Relaxed structures from a DFT study of an adatom of O on free-standing monolayer 1T-SnSe2

They can include metastable forms and reference structures, such as a clean host or a free molecule. Learned potentials proposed many of the starting structures, and made any amorphous part.

A slab (OSe72Sn36, charge -1, net moment 1 μB), relaxed in r2SCAN+rVV10:
109
Lattice="22.8928 0 0 -11.4464 19.8258 0 0 0 19" pbc="T T F"
Se 9.527 1.106 7.742
Se 13.343 1.112 7.731
Se 15.232 4.424 7.741
Se 17.156 7.716 7.733
Se -3.813 11.005 7.721
Se 15.253 11.023 7.744
Se -5.712 14.292 7.734
Se -1.887 14.307 7.72
Se 1.932 14.299 7.749
Se -3.786 17.627 7.733
Se 0.01 17.626 7.719
Se 5.702 1.11 7.826
Se 17.154 1.099 7.769
Se 7.583 4.412 7.814
Se 11.428 4.429 7.757
Se 19.073 4.423 7.77
Se -1.895 7.686 7.76
Se 1.915 7.689 7.816
Se 5.707 7.69 7.824
Se 9.515 7.724 7.8
Se 13.326 7.716 7.758
Se 0.029 11.004 7.751
Se 3.82 11.012 7.793
Se 7.641 11.039 7.823
Se 11.418 11.054 7.815
Se 5.746 14.324 7.813
Se 13.338 14.333 7.826
Se -7.601 17.606 7.823
Se 3.843 17.625 7.757
Se 20.966 1.114 7.88
Se 0.008 4.388 7.858
Se 3.787 4.374 7.89
Se 9.553 14.359 7.888
Se 7.651 17.626 7.855
Se 1.84 1.009 8.085
Se 11.493 17.73 8.084
Sn 11.449 -0.001 9.302
Sn 15.231 0.006 9.324
Sn 9.528 3.311 9.349
Sn 13.332 3.316 9.319
Sn 17.134 3.326 9.34
Sn 15.241 6.623 9.32
Sn 19.056 6.635 9.326
Sn -5.721 9.913 9.305
Sn -1.903 9.908 9.317
Sn -7.601 13.189 9.335
Sn -3.795 13.201 9.296
Sn 0.011 13.211 9.311
Sn -5.673 16.494 9.324
Sn -1.882 16.513 9.294
Sn 1.915 16.521 9.314
Sn -3.775 19.815 9.334
Sn 19.001 0.018 9.409
Sn 5.712 3.304 9.442
Sn 20.932 3.364 9.41
Sn -0.01 6.608 9.386
Sn 3.807 6.604 9.42
Sn 7.622 6.611 9.392
Sn 11.432 6.618 9.351
Sn 1.911 9.909 9.362
Sn 5.721 9.914 9.392
Sn 9.532 9.92 9.392
Sn 13.344 9.92 9.351
Sn 3.821 13.217 9.361
Sn 7.631 13.228 9.418
Sn 11.441 13.227 9.442
Sn -9.475 16.451 9.442
Sn 5.719 16.532 9.383
Sn -7.537 19.805 9.443
Sn 1.883 3.299 9.533
Sn 9.531 16.545 9.53
Sn 22.711 0.106 9.631
Se 7.643 2.173 10.947
Se 11.45 2.192 10.898
Se 15.212 2.209 10.901
Se 9.543 5.517 10.943
Se 13.343 5.514 10.905
Se 17.14 5.548 10.903
Se -3.837 8.825 10.895
Se -0.004 8.822 10.933
Se 11.441 8.805 10.944
Se 15.273 8.815 10.9
Se -5.696 12.089 10.89
Se -1.897 12.122 10.886
Se 1.899 12.122 10.921
Se 13.387 12.122 10.948
Se -3.761 15.39 10.883
Se 0.002 15.41 10.884
Se 3.805 15.42 10.93
Se -1.868 18.715 10.888
Se 1.888 18.737 10.892
Se 19.005 2.245 10.959
Se 5.728 5.515 10.996
Se -1.971 5.576 10.953
Se 1.894 5.556 11.022
Se 3.798 8.818 10.969
Se 7.637 8.808 10.971
Se 5.71 12.129 10.968
Se 9.534 12.108 10.995
Se -7.521 15.328 10.958
Se 7.582 15.408 11.02
Se -5.585 18.677 10.956
Se 5.634 18.746 10.95
Se 3.844 2.181 11.06
Se -0.144 2.359 11.091
Se 11.48 15.406 11.059
Se 9.334 18.77 11.09
Se -9.032 18.432 11.251
O -10.539 19.31 11.281

A slab (OSe72Sn36, charge -2), relaxed in r2SCAN+rVV10:
109
Lattice="22.8928 0 0 -11.4464 19.8258 0 0 0 19" pbc="T T F"
Se 3.843 4.421 7.148
Se 1.877 1.095 7.181
Se 5.728 1.101 7.174
Se 9.505 1.097 7.17
Se 13.352 1.099 7.171
Se 17.129 1.1 7.177
Se 20.978 1.097 7.182
Se -0.02 4.382 7.18
Se 7.619 4.376 7.166
Se 11.431 4.396 7.168
Se 15.236 4.375 7.17
Se 19.019 4.419 7.153
Se -1.947 7.712 7.174
Se 1.91 7.714 7.172
Se 5.692 7.715 7.165
Se 9.54 7.711 7.162
Se 13.318 7.708 7.164
Se 17.166 7.715 7.169
Se -3.834 10.987 7.17
Se -0.017 11.007 7.172
Se 3.795 10.988 7.168
Se 7.615 11.006 7.167
Se 11.427 10.984 7.164
Se 15.246 11.005 7.169
Se -5.757 14.316 7.171
Se -1.909 14.318 7.17
Se 1.873 14.316 7.169
Se 5.72 14.318 7.171
Se 9.5 14.311 7.17
Se 13.357 14.313 7.17
Se -7.649 17.588 7.175
Se -3.831 17.612 7.173
Se -0.02 17.594 7.17
Se 3.798 17.613 7.175
Se 7.609 17.588 7.177
Se 11.43 17.565 7.154
Sn 9.528 3.293 8.748
Sn 13.329 3.293 8.75
Sn 20.868 3.35 8.711
Sn 1.99 3.352 8.705
Sn 7.618 6.601 8.746
Sn 11.429 6.599 8.744
Sn 15.239 6.601 8.749
Sn 1.889 9.905 8.75
Sn 5.708 9.909 8.747
Sn 9.522 9.902 8.744
Sn 13.335 9.902 8.745
Sn 17.149 9.908 8.749
Sn -3.833 13.207 8.75
Sn -0.018 13.207 8.749
Sn 3.797 13.207 8.749
Sn 7.609 13.201 8.749
Sn 11.428 13.201 8.749
Sn 15.248 13.201 8.75
Sn -1.925 16.511 8.75
Sn 1.889 16.51 8.75
Sn 11.427 19.701 8.712
Sn -0.018 19.815 8.75
Sn 5.733 3.289 8.757
Sn 17.125 3.288 8.762
Sn -0.018 6.594 8.756
Sn 3.807 6.624 8.756
Sn 19.052 6.623 8.761
Sn -1.924 9.905 8.751
Sn -5.738 16.511 8.753
Sn 5.702 16.51 8.754
Sn 9.502 16.491 8.763
Sn 13.354 16.492 8.762
Sn -7.652 19.817 8.757
Sn -3.832 19.813 8.751
Sn 3.796 19.813 8.754
Sn 7.616 19.817 8.761
Se -0.018 2.192 10.194
Se 3.833 2.217 10.337
Se 7.628 2.193 10.332
Se 11.429 2.211 10.331
Se 15.224 2.193 10.335
Se 19.028 2.216 10.343
Se -1.962 5.513 10.34
Se 1.929 5.516 10.337
Se 5.693 5.49 10.323
Se 9.542 5.49 10.326
Se 13.314 5.488 10.327
Se 17.163 5.492 10.328
Se -3.844 8.815 10.333
Se -0.016 8.822 10.331
Se 3.806 8.814 10.33
Se 7.618 8.823 10.325
Se 11.426 8.8 10.321
Se 15.242 8.823 10.327
Se -5.758 12.095 10.331
Se -1.908 12.1 10.33
Se 1.872 12.097 10.329
Se 5.721 12.097 10.33
Se 9.502 12.09 10.327
Se 13.355 12.092 10.328
Se -7.642 15.393 10.334
Se -3.829 15.427 10.331
Se -0.02 15.408 10.327
Se 3.796 15.426 10.331
Se 7.603 15.392 10.335
Se 11.43 15.422 10.329
Se -9.56 18.674 10.341
Se -5.721 18.705 10.332
Se -1.941 18.702 10.33
Se 1.904 18.704 10.331
Se 5.685 18.702 10.334
Se 9.525 18.675 10.343
O -0.027 2.188 11.852

A slab (OSe72Sn36, charge -2), relaxed in r2SCAN+rVV10:
109
Lattice="22.8928 0 0 -11.4464 19.8258 0 0 0 19" pbc="T T F"
Se 1.953 1.145 7.15
Se 5.733 1.101 7.169
Se 9.541 1.121 7.171
Se 13.348 1.101 7.171
Se 17.128 1.145 7.151
Se 20.986 1.107 7.178
Se 0.022 4.442 7.17
Se 3.805 4.443 7.167
Se 7.651 4.437 7.166
Se 11.43 4.438 7.166
Se 15.276 4.443 7.169
Se 19.058 4.442 7.171
Se -1.906 7.732 7.17
Se 1.91 7.714 7.168
Se 5.726 7.73 7.169
Se 9.541 7.709 7.167
Se 13.355 7.73 7.17
Se 17.171 7.713 7.169
Se -3.798 11.046 7.169
Se -0.014 11.046 7.169
Se 3.832 11.045 7.171
Se 7.613 11.04 7.171
Se 11.468 11.04 7.171
Se 15.249 11.045 7.171
Se -5.72 14.338 7.174
Se -1.906 14.32 7.171
Se 1.908 14.339 7.174
Se 5.722 14.313 7.176
Se 9.54 14.289 7.153
Se 13.358 14.312 7.176
Se 11.435 17.65 7.18
Se -7.607 17.654 7.175
Se -3.829 17.652 7.172
Se 0.017 17.653 7.173
Se 3.795 17.655 7.176
Se 7.645 17.65 7.181
Sn 0.101 0.079 8.707
Sn 18.98 0.079 8.709
Sn 5.73 3.328 8.749
Sn 9.54 3.326 8.748
Sn -3.813 6.632 8.749
Sn 0.001 6.632 8.748
Sn 3.82 6.636 8.748
Sn 7.634 6.629 8.748
Sn 11.447 6.629 8.748
Sn 15.261 6.636 8.749
Sn -5.721 9.934 8.749
Sn -1.906 9.934 8.747
Sn 1.909 9.934 8.748
Sn -3.813 13.237 8.75
Sn 0.001 13.237 8.75
Sn 9.54 16.427 8.709
Sn 3.843 0.015 8.759
Sn 7.639 0.02 8.751
Sn 11.441 0.02 8.752
Sn 15.238 0.015 8.761
Sn -1.906 3.321 8.753
Sn 13.351 3.328 8.75
Sn 1.918 3.351 8.757
Sn 17.163 3.351 8.759
Sn 5.721 9.928 8.75
Sn 9.54 9.928 8.751
Sn 13.36 9.928 8.751
Sn -7.626 13.237 8.753
Sn 3.814 13.237 8.753
Sn 7.614 13.217 8.762
Sn 11.467 13.218 8.762
Sn -9.541 16.544 8.758
Sn -5.72 16.54 8.753
Sn -1.906 16.542 8.752
Sn 1.908 16.54 8.754
Sn 5.729 16.544 8.759
Se 9.541 18.745 10.193
Se 0.039 2.241 10.337
Se 3.806 2.216 10.326
Se 7.653 2.214 10.329
Se 11.427 2.214 10.33
Se 15.276 2.216 10.327
Se 19.042 2.241 10.338
Se 1.918 5.544 10.331
Se 9.54 5.529 10.324
Se 17.162 5.544 10.332
Se -1.906 5.551 10.328
Se 5.727 5.551 10.328
Se 13.353 5.552 10.329
Se -3.797 8.824 10.328
Se -0.015 8.824 10.328
Se 3.832 8.822 10.331
Se 7.615 8.817 10.329
Se 11.466 8.817 10.33
Se 15.249 8.822 10.332
Se -1.906 12.136 10.327
Se 5.716 12.122 10.335
Se 13.364 12.122 10.335
Se -5.718 12.155 10.331
Se 1.906 12.154 10.331
Se 9.54 12.152 10.329
Se -7.61 15.429 10.333
Se -3.828 15.429 10.331
Se 0.016 15.429 10.332
Se 3.798 15.429 10.334
Se 7.637 15.399 10.341
Se 11.444 15.399 10.341
Se -5.705 18.747 10.334
Se 1.892 18.747 10.335
Se -9.504 18.77 10.339
Se -1.906 18.765 10.333
Se 5.692 18.77 10.34
O 9.541 18.747 11.85

A slab (OSe72Sn36, charge -2), relaxed in r2SCAN+rVV10:
109
Lattice="22.8928 0 0 -11.4464 19.8258 0 0 0 19" pbc="T T F"
Se 1.951 1.102 7.173
Se 5.728 1.1 7.171
Se 9.573 1.1 7.172
Se 13.351 1.102 7.176
Se 17.199 1.096 7.179
Se 20.992 1.098 7.179
Se 0.063 4.42 7.151
Se 3.844 4.376 7.172
Se 7.651 4.397 7.174
Se 11.458 4.376 7.174
Se 15.236 4.421 7.152
Se 19.097 4.385 7.178
Se -1.867 7.714 7.174
Se 1.915 7.716 7.172
Se 5.762 7.71 7.171
Se 9.539 7.71 7.172
Se 13.386 7.716 7.173
Se 17.168 7.714 7.175
Se -3.796 11.006 7.172
Se 0.02 10.986 7.171
Se 3.836 11.004 7.173
Se 7.651 10.982 7.171
Se 11.465 11.003 7.174
Se 15.281 10.986 7.172
Se -5.687 14.317 7.168
Se -1.905 14.318 7.168
Se 1.943 14.317 7.171
Se 5.722 14.311 7.172
Se 9.579 14.31 7.171
Se 13.358 14.317 7.171
Se -7.61 17.612 7.171
Se -3.795 17.593 7.168
Se 0.018 17.612 7.173
Se 3.833 17.588 7.175
Se 7.651 17.563 7.151
Se 11.468 17.587 7.173
Sn -1.789 3.352 8.707
Sn 17.089 3.351 8.706
Sn -7.611 13.207 8.749
Sn -3.796 13.207 8.748
Sn 0.019 13.207 8.749
Sn -5.703 16.51 8.747
Sn -1.889 16.51 8.748
Sn 7.65 19.701 8.708
Sn -3.796 19.814 8.75
Sn 1.953 3.288 8.76
Sn 5.75 3.293 8.753
Sn 9.552 3.293 8.754
Sn 13.347 3.288 8.763
Sn -3.796 6.594 8.757
Sn 0.028 6.624 8.76
Sn 3.84 6.601 8.753
Sn 7.651 6.599 8.753
Sn 11.461 6.601 8.755
Sn 15.273 6.624 8.762
Sn -5.703 9.905 8.753
Sn -1.889 9.905 8.752
Sn 1.93 9.909 8.752
Sn 5.744 9.902 8.752
Sn 9.557 9.902 8.753
Sn 13.371 9.909 8.754
Sn 3.831 13.201 8.752
Sn 7.65 13.201 8.753
Sn 11.47 13.201 8.752
Sn -9.516 16.511 8.75
Sn 1.925 16.511 8.752
Sn 5.725 16.491 8.761
Sn 9.576 16.491 8.76
Sn -11.431 19.818 8.755
Sn -7.61 19.813 8.751
Sn 0.018 19.813 8.753
Sn 3.838 19.818 8.757
Se 19.095 2.194 10.192
Se 0.052 2.216 10.339
Se 3.852 2.192 10.334
Se 7.65 2.21 10.334
Se 11.449 2.192 10.336
Se 15.248 2.215 10.34
Se -1.852 5.514 10.339
Se 1.915 5.489 10.329
Se 5.764 5.487 10.332
Se 9.536 5.487 10.334
Se 13.386 5.49 10.331
Se 17.153 5.514 10.34
Se -3.796 8.823 10.332
Se 0.029 8.816 10.334
Se 3.837 8.824 10.332
Se 7.651 8.801 10.329
Se 11.463 8.825 10.334
Se 15.273 8.816 10.336
Se -5.686 12.099 10.329
Se -1.906 12.099 10.329
Se 1.943 12.096 10.333
Se 5.723 12.092 10.332
Se 9.577 12.092 10.332
Se 13.358 12.097 10.333
Se -7.609 15.429 10.328
Se -3.796 15.409 10.325
Se 0.016 15.428 10.33
Se 3.827 15.394 10.335
Se 7.651 15.424 10.329
Se 11.474 15.395 10.333
Se -9.5 18.703 10.33
Se -5.719 18.702 10.329
Se -1.874 18.701 10.33
Se 1.908 18.703 10.332
Se 5.746 18.674 10.34
Se 9.554 18.674 10.339
O 19.087 2.199 11.849

A slab (OSe72Sn36, charge -2), relaxed in r2SCAN+rVV10:
109
Lattice="22.8928 0 0 -11.4464 19.8258 0 0 0 19" pbc="T T F"
Se 9.527 1.091 7.738
Se 13.339 1.11 7.725
Se 11.437 4.435 7.747
Se 15.216 4.434 7.728
Se 13.325 7.704 7.748
Se 17.154 7.718 7.726
Se -3.824 11.014 7.722
Se 15.265 11.03 7.74
Se -5.711 14.281 7.737
Se -1.887 14.306 7.73
Se -3.777 17.631 7.737
Se -0.002 17.631 7.722
Se 5.704 1.108 7.82
Se 17.15 1.086 7.753
Se -0.005 4.396 7.837
Se 7.571 4.417 7.803
Se 19.081 4.432 7.752
Se -1.897 7.678 7.751
Se 1.914 7.691 7.806
Se 5.706 7.676 7.81
Se 9.514 7.724 7.79
Se 0.038 11.014 7.752
Se 3.806 11.021 7.787
Se 7.651 11.047 7.811
Se 11.407 11.062 7.805
Se 1.928 14.286 7.752
Se 5.742 14.322 7.807
Se 13.339 14.331 7.821
Se -7.606 17.61 7.82
Se 3.849 17.63 7.751
Se 7.637 17.633 7.838
Se 20.966 1.113 7.864
Se 3.799 4.381 7.873
Se 9.553 14.345 7.875
Se 1.842 0.994 8.07
Se 11.505 17.735 8.07
Sn 11.448 0 9.302
Sn 15.229 0.007 9.315
Sn 9.527 3.312 9.345
Sn 13.331 3.317 9.312
Sn 17.131 3.327 9.324
Sn 11.43 6.618 9.342
Sn 15.24 6.624 9.313
Sn 19.055 6.635 9.315
Sn -5.722 9.912 9.303
Sn -1.903 9.907 9.318
Sn 13.342 9.92 9.346
Sn -7.601 13.187 9.335
Sn -3.795 13.2 9.304
Sn 0.011 13.211 9.32
Sn -5.673 16.493 9.33
Sn -1.882 16.513 9.303
Sn 1.915 16.521 9.317
Sn -3.774 19.815 9.334
Sn 18.999 0.019 9.392
Sn 5.712 3.304 9.432
Sn 20.93 3.363 9.392
Sn -0.012 6.607 9.374
Sn 3.806 6.604 9.408
Sn 7.621 6.611 9.381
Sn 1.91 9.909 9.36
Sn 5.721 9.914 9.382
Sn 9.531 9.921 9.382
Sn 3.821 13.217 9.361
Sn 7.631 13.228 9.409
Sn 11.441 13.227 9.433
Sn -9.474 16.451 9.436
Sn 5.719 16.533 9.375
Sn -7.537 19.806 9.436
Sn 1.883 3.298 9.515
Sn 9.532 16.547 9.515
Sn 22.712 0.105 9.618
Se 7.632 2.168 10.944
Se 11.46 2.187 10.896
Se 15.202 2.203 10.893
Se 19.013 2.24 10.943
Se 9.541 5.532 10.937
Se 13.342 5.515 10.897
Se -1.972 5.573 10.939
Se 17.14 5.56 10.893
Se -3.848 8.815 10.893
Se 0.007 8.812 10.93
Se 11.426 8.797 10.938
Se 15.283 8.808 10.897
Se -5.699 12.086 10.893
Se -1.897 12.131 10.894
Se 1.901 12.12 10.924
Se 13.384 12.134 10.945
Se -3.752 15.384 10.893
Se -0.007 15.404 10.894
Se 3.819 15.414 10.931
Se -1.869 18.72 10.892
Se 5.634 18.749 10.939
Se 1.888 18.752 10.892
Se 5.726 5.516 10.985
Se 1.893 5.566 11.009
Se 3.788 8.809 10.963
Se 7.648 8.801 10.962
Se 5.711 12.141 10.963
Se 9.533 12.11 10.986
Se -7.533 15.322 10.959
Se 7.573 15.404 11.01
Se -5.588 18.69 10.958
Se 3.856 2.177 11.051
Se -0.154 2.352 11.076
Se 11.489 15.399 11.051
Se 9.332 18.784 11.076
Se -9.037 18.434 11.243
O -10.548 19.307 11.278

A slab (OSe72Sn36), relaxed in r2SCAN+rVV10:
109
Lattice="22.8928 0 0 -11.4464 19.8258 0 0 0 19" pbc="T T F"
Se 18.754 0.953 7.37
Se 16.586 1.502 7.833
Se 3.822 17.603 8.141
Se 13.249 1.148 8.203
Se 15.154 4.565 8.238
Se 1.906 14.298 8.229
Se 5.754 14.303 8.219
Se 7.846 17.495 8.238
Se -0.01 17.633 8.248
Se 5.69 1.096 8.333
Se 9.499 1.107 8.284
Se -0.008 4.271 8.347
Se 19.166 4.325 8.262
Se 3.801 4.382 8.337
Se 7.61 4.407 8.304
Se 11.403 4.438 8.277
Se -1.891 7.68 8.279
Se 1.885 7.657 8.299
Se 5.716 7.701 8.293
Se 9.528 7.723 8.303
Se 17.166 7.706 8.29
Se 13.332 7.761 8.305
Se -3.805 11.005 8.286
Se -0.001 10.993 8.274
Se 3.813 10.993 8.263
Se 7.642 11.013 8.286
Se 11.459 11.016 8.313
Se 15.265 11.019 8.31
Se -5.713 14.321 8.305
Se -1.904 14.312 8.275
Se 9.608 14.282 8.312
Se 13.36 14.347 8.335
Se -7.623 17.632 8.347
Se -3.816 17.625 8.302
Se 1.862 1.095 8.412
Se 11.458 17.711 8.405
O 21.252 1.076 9.197
Sn 19.442 0.002 9.73
Sn 5.777 16.541 9.72
Sn 3.755 19.804 9.709
Sn 11.422 0.009 9.836
Sn 13.314 3.345 9.819
Sn 17.1 3.398 9.75
Sn 19.096 6.551 9.832
Sn 0.009 13.206 9.839
Sn 3.829 13.224 9.811
Sn 1.923 16.512 9.771
Sn 7.625 0 9.884
Sn 21.05 3.133 9.925
Sn 5.724 3.304 9.903
Sn 9.523 3.314 9.87
Sn -0.025 6.561 9.889
Sn 3.813 6.606 9.88
Sn 7.624 6.615 9.878
Sn 11.433 6.631 9.881
Sn 15.229 6.658 9.881
Sn -5.706 9.901 9.866
Sn -1.904 9.888 9.86
Sn 1.902 9.896 9.852
Sn 5.722 9.916 9.853
Sn 9.538 9.922 9.883
Sn 13.35 9.924 9.893
Sn -7.615 13.22 9.885
Sn -3.8 13.207 9.866
Sn 7.647 13.22 9.853
Sn 11.467 13.195 9.903
Sn -9.522 16.541 9.931
Sn -5.707 16.516 9.894
Sn -1.895 16.515 9.851
Sn 9.596 16.455 9.929
Sn -7.629 19.819 9.946
Sn 1.931 3.297 9.971
Sn 0.003 0.059 10.056
Se 5.822 18.85 11.102
Se 18.975 2.14 11.273
Se 15.229 2.198 11.303
Se 3.854 15.471 11.334
Se 11.446 2.208 11.418
Se -1.915 5.451 11.439
Se 13.329 5.513 11.449
Se 17.153 5.476 11.41
Se -3.807 8.768 11.424
Se 0.001 8.798 11.438
Se 3.814 8.822 11.435
Se 7.62 8.822 11.447
Se -5.701 12.104 11.448
Se -1.889 12.104 11.43
Se 1.928 12.127 11.406
Se 5.718 12.13 11.409
Se -3.785 15.411 11.446
Se 0.036 15.424 11.396
Se 7.591 15.419 11.425
Se -1.884 18.719 11.436
Se 1.947 18.723 11.35
Se 3.852 2.202 11.519
Se 7.641 2.203 11.463
Se 1.913 5.528 11.48
Se 5.723 5.516 11.464
Se 9.529 5.514 11.452
Se 11.435 8.822 11.47
Se 15.271 8.822 11.466
Se 9.53 12.117 11.465
Se 13.375 12.113 11.476
Se -7.604 15.409 11.479
Se 11.479 15.392 11.507
Se -5.693 18.714 11.485
Se 9.533 18.669 11.536
Se 0.058 2.25 11.63
Se -9.496 18.709 11.555

A slab (OSe72Sn36), relaxed in HSE06:
109
Lattice="22.9362 0 0 -11.4681 19.8634 0 0 0 19" pbc="T T F"
Se 18.771 0.93 7.366
Se 16.622 1.521 7.849
Se 3.829 17.639 8.141
Se 13.266 1.151 8.217
Se 1.911 14.322 8.231
Se 5.776 14.319 8.238
Se 9.504 1.112 8.319
Se 19.2 4.338 8.275
Se 11.417 4.453 8.319
Se 15.177 4.583 8.261
Se -1.894 7.695 8.29
Se 1.892 7.665 8.317
Se 5.732 7.712 8.333
Se 17.193 7.726 8.32
Se -3.821 11.029 8.315
Se -0.002 11.012 8.282
Se 3.826 11.007 8.28
Se 7.665 11.029 8.336
Se -1.918 14.34 8.294
Se 7.877 17.507 8.255
Se -3.836 17.658 8.344
Se -0.02 17.667 8.26
Se 5.695 1.096 8.385
Se -0.006 4.272 8.369
Se 3.81 4.386 8.376
Se 7.621 4.416 8.354
Se 9.546 7.739 8.363
Se 13.347 7.783 8.359
Se 11.48 11.037 8.384
Se 15.285 11.045 8.371
Se -5.735 14.349 8.36
Se 9.636 14.296 8.367
Se 13.384 14.371 8.408
Se -7.641 17.662 8.409
Se 1.87 1.092 8.456
Se 11.49 17.736 8.456
O 21.298 1.078 9.222
Sn 19.48 0.006 9.714
Sn 17.136 3.409 9.744
Sn 5.792 16.572 9.708
Sn 3.756 19.843 9.694
Sn 11.44 0.01 9.838
Sn 13.339 3.351 9.83
Sn 19.133 6.564 9.83
Sn 1.904 9.916 9.848
Sn 0.008 13.231 9.83
Sn 3.836 13.248 9.804
Sn 1.925 16.544 9.755
Sn 7.637 -0.002 9.914
Sn 21.09 3.135 9.927
Sn 5.733 3.309 9.937
Sn 9.54 3.318 9.899
Sn -0.027 6.574 9.889
Sn 3.818 6.617 9.896
Sn 7.636 6.626 9.917
Sn 11.453 6.642 9.924
Sn 15.256 6.67 9.902
Sn -5.717 9.92 9.891
Sn -1.908 9.907 9.859
Sn 5.731 9.933 9.873
Sn 9.554 9.938 9.935
Sn 13.373 9.94 9.946
Sn -7.629 13.243 9.939
Sn -3.808 13.231 9.885
Sn 7.66 13.243 9.883
Sn -5.719 16.546 9.938
Sn -1.899 16.546 9.86
Sn 1.933 3.301 9.993
Sn 11.487 13.217 9.962
Sn 9.611 16.483 9.954
Sn -9.542 16.571 9.983
Sn -7.646 19.855 9.988
Sn -0.001 0.061 10.078
Se 5.83 18.892 11.065
Se 19.01 2.146 11.252
Se 15.263 2.199 11.283
Se 3.86 15.504 11.306
Se 1.953 18.756 11.326
Se 11.471 2.205 11.418
Se -1.921 5.465 11.422
Se 17.193 5.483 11.4
Se -3.806 8.781 11.416
Se 0.001 8.817 11.42
Se 3.81 8.84 11.43
Se -1.885 12.125 11.417
Se 1.929 12.153 11.383
Se 5.715 12.155 11.409
Se 0.043 15.452 11.375
Se 7.595 15.451 11.426
Se -1.88 18.751 11.434
Se 3.853 2.21 11.538
Se 7.655 2.206 11.481
Se 1.908 5.541 11.477
Se 5.724 5.528 11.48
Se 9.544 5.519 11.476
Se 13.358 5.516 11.46
Se 7.622 8.837 11.471
Se 11.454 8.833 11.506
Se 15.308 8.83 11.485
Se -5.702 12.121 11.468
Se 9.536 12.139 11.499
Se 13.4 12.132 11.519
Se -7.616 15.438 11.517
Se -3.782 15.437 11.456
Se 11.488 15.427 11.541
Se 9.534 18.713 11.53
Se -5.7 18.751 11.51
Se 0.053 2.258 11.634
Se -9.523 18.751 11.581

A slab (OSe72Sn36, charge +2), relaxed in HSE06:
109
Lattice="22.9362 0 0 -11.4681 19.8634 0 0 0 19" pbc="T T F"
Se 7.51 17.699 7.545
Se 11.5 10.894 7.603
Se 5.665 14.31 7.608
Se 9.598 14.336 7.633
Se 5.788 1.128 7.747
Se 9.572 1.106 7.735
Se 13.37 1.114 7.722
Se 17.18 1.149 7.714
Se 7.669 4.424 7.728
Se 11.493 4.41 7.738
Se 5.732 7.723 7.731
Se 9.568 7.693 7.701
Se 3.779 11.004 7.716
Se 7.651 11.006 7.657
Se 1.84 14.323 7.719
Se -0.053 17.646 7.736
Se 3.737 17.66 7.655
Se 1.98 1.149 7.808
Se 3.834 4.439 7.776
Se 15.321 4.414 7.803
Se 1.877 7.702 7.804
Se 13.422 7.703 7.781
Se -0.054 11.011 7.806
Se -1.983 14.33 7.817
Se -3.861 17.64 7.804
Se -0.012 4.378 7.886
Se 19.144 4.374 7.89
Se -1.932 7.7 7.872
Se 17.211 7.721 7.872
Se -3.863 11.036 7.875
Se 15.277 11.082 7.875
Se -5.814 14.36 7.913
Se -7.681 17.656 7.892
Se 21.104 0.999 7.984
Se 13.281 14.509 8.016
Se 11.469 17.736 7.971
Sn 9.319 16.559 9.014
Sn 11.454 12.98 9.075
Sn 9.534 9.88 9.232
Sn 3.767 13.217 9.242
Sn 7.575 13.212 9.158
Sn 5.617 16.515 9.153
Sn 7.529 19.848 9.231
Sn 7.704 0.012 9.328
Sn 9.582 3.316 9.302
Sn 13.386 3.305 9.323
Sn 5.787 3.361 9.315
Sn 3.833 6.647 9.338
Sn 7.656 6.627 9.291
Sn 11.481 6.601 9.303
Sn 1.884 9.921 9.342
Sn 5.707 9.925 9.267
Sn -0.038 13.229 9.346
Sn 1.854 16.536 9.268
Sn 0.005 19.858 9.298
Sn 3.781 19.854 9.26
Sn 3.97 0.085 9.354
Sn 17.197 3.296 9.391
Sn 1.976 3.379 9.398
Sn -0.004 6.62 9.425
Sn 15.305 6.592 9.397
Sn -1.928 9.924 9.424
Sn 13.417 9.868 9.356
Sn 17.2 9.927 9.447
Sn -3.846 13.239 9.441
Sn -5.723 16.578 9.444
Sn -1.93 16.55 9.351
Sn 0.241 0.116 9.46
Sn -1.903 3.296 9.492
Sn 19.116 6.609 9.451
Sn 15.271 13.257 9.51
Sn -9.511 16.728 9.594
O 8.93 18.306 10.31
Se 9.576 12.231 10.742
Se 7.599 15.434 10.674
Se 7.658 8.876 10.836
Se 11.436 8.852 10.844
Se 5.738 12.151 10.792
Se 3.807 15.431 10.795
Se 1.922 18.738 10.844
Se 5.718 18.692 10.774
Se 7.681 2.232 10.876
Se 11.481 2.2 10.871
Se 15.287 2.157 10.888
Se 3.912 2.282 10.919
Se 9.568 5.535 10.862
Se 13.365 5.506 10.909
Se 5.775 5.564 10.884
Se 3.839 8.852 10.886
Se 1.915 12.142 10.878
Se 13.256 12.146 10.901
Se -0.006 15.448 10.891
Se -5.65 18.815 10.944
Se -1.875 18.769 10.896
Se 19.129 2.054 10.955
Se 0.075 2.237 11.038
Se -1.904 5.504 11.023
Se 1.952 5.549 10.961
Se 17.204 5.471 10.986
Se -3.829 8.822 11.008
Se 0.008 8.833 10.965
Se 15.272 8.811 10.977
Se -5.758 12.139 11.031
Se -1.913 12.142 10.97
Se -3.83 15.463 10.981
Se -7.693 15.486 11.081
Se -9.301 18.952 11.058
Se 11.157 16.343 11.332
Se 10.27 18.501 11.455
